Relaxed structures: MgS0.3125Te0.6875/Zn0.6875Mg0.3125Te on MgS0.3125Te0.6875(001)

Each layer is strained to the substrate's lattice, and an alloy is one quasirandom cell.

Bulk Zn0.6875Mg0.3125Te, strained in its (001) plane (5 Mg, 16 Te and 11 Zn atoms), relaxed in r2SCAN+rVV10:
32
Lattice="8.7681 0 0 0 8.7681 0 0 0 12.4106" pbc="T T T"
Zn 0.014 0.017 0.844
Zn 4.368 4.356 0.849
Mg 4.363 0.011 0.851
Zn 0.016 4.363 0.851
Te 2.105 0.001 2.421
Te 6.659 0.007 2.396
Te 2.191 4.381 2.375
Te 6.579 4.371 2.353
Zn 2.16 2.196 3.88
Zn 6.612 2.193 3.875
Zn 2.164 6.572 3.881
Zn 6.615 6.573 3.877
Te 4.385 2.125 5.31
Te 4.38 6.651 5.332
Te 0.003 2.205 5.407
Te 0.015 6.567 5.426
Zn 0.017 0.017 6.913
Zn 4.365 0.02 6.9
Zn 0.022 4.373 6.916
Mg 4.371 4.373 6.9
Te 6.571 0.004 8.382
Te 6.654 4.391 8.438
Te 2.193 0.072 8.455
Te 2.118 4.313 8.509
Zn 2.157 2.188 10.082
Mg 6.6 2.193 10.082
Mg 2.163 6.579 10.089
Mg 6.6 6.585 10.089
Te 4.306 2.257 11.639
Te 0.069 2.183 11.726
Te 4.382 6.498 11.719
Te -0.001 6.581 11.801

A superlattice of the two layers (30 Mg, 9 S, 39 Te and 18 Zn atoms), relaxed in r2SCAN:
96
Lattice="8.7681 0 0 0 8.7681 0 0 0 37.1242" pbc="T T T"
Mg 8.761 4.416 0.742
Mg 4.393 4.385 0.773
Mg 0.168 8.703 0.927
Mg 4.211 8.754 0.988
Te 2.171 4.422 2.411
Te 6.6 4.427 2.445
S 2.157 8.716 2.439
Te 6.607 8.714 2.48
Mg 2.013 2.025 3.822
Mg 2.182 6.723 3.989
Mg 6.772 2.209 4.065
Mg 6.591 6.545 4.23
S 0.09 2.194 5.388
Te 4.313 2.21 5.362
S 0.082 6.565 5.382
S 4.311 6.556 5.362
Mg 0.039 8.757 6.609
Mg 0.2 4.393 6.72
Mg 4.358 8.588 6.746
Mg 4.192 4.562 6.861
S 2.16 4.414 8.297
Te 6.611 4.405 8.29
Te 6.616 8.743 8.298
Te 2.158 8.744 8.364
Mg 2.197 2.391 9.783
Mg 2.167 6.379 9.825
Mg 6.571 2.177 9.983
Mg 6.576 6.586 10.019
Te 0.069 2.155 11.583
Te 4.314 2.163 11.6
Te 0.059 6.6 11.59
Te 4.307 6.592 11.612
Mg 8.767 4.39 13.197
Mg 4.374 4.371 13.263
Mg 0.209 8.738 13.358
Mg 4.157 8.766 13.402
Te 6.594 8.725 14.835
Te 2.149 4.404 14.904
Te 6.608 4.417 14.891
S 2.154 8.728 14.921
Mg 1.99 2.021 16.332
Mg 6.794 2.173 16.472
Mg 2.157 6.711 16.466
Mg 6.603 6.581 16.615
Te 4.355 2.233 17.793
S 4.349 6.533 17.762
S 0.034 6.615 17.832
S 0.046 2.16 17.87
Zn 0.033 4.422 19.046
Zn 4.351 4.547 19.108
Mg 4.385 8.571 19.143
Zn 0.01 8.752 19.06
Te 2.169 4.436 20.628
Te 6.598 4.441 20.582
Te 6.681 8.748 20.663
Te 2.097 8.754 20.67
Zn 2.165 2.209 22.115
Zn 6.605 2.219 22.093
Zn 2.13 6.594 22.189
Zn 6.643 6.583 22.193
Te 4.387 2.149 23.578
Te 4.376 6.65 23.629
Te 8.766 2.218 23.666
Te 0.014 6.576 23.769
Zn 0.012 0.047 25.233
Zn 4.363 0.035 25.198
Zn 0.02 4.36 25.239
Mg 4.364 4.378 25.232
Te 6.566 0.014 26.718
Te 2.192 0.083 26.792
Te 6.651 4.39 26.781
Te 2.111 4.322 26.857
Mg 6.607 2.193 28.444
Mg 6.615 6.592 28.449
Zn 2.149 2.195 28.451
Mg 2.155 6.59 28.462
Te 4.312 2.266 30.007
Te 0.063 2.181 30.127
Te 4.39 6.492 30.092
Te 8.765 6.585 30.209
Mg 4.371 0.019 31.628
Zn 0.024 0.021 31.705
Zn 0.007 4.36 31.702
Zn 4.378 4.351 31.671
Te 6.63 0.021 33.233
Te 2.203 4.366 33.217
Te 6.567 4.353 33.23
Te 2.148 0.008 33.263
Zn 2.202 6.562 34.729
Zn 6.569 6.593 34.73
Zn 2.185 2.196 34.771
Zn 6.59 2.163 34.796
Te 0.011 6.606 36.217
Te 0.019 2.141 36.309
Te 4.37 2.129 36.294
Te 4.375 6.627 36.263
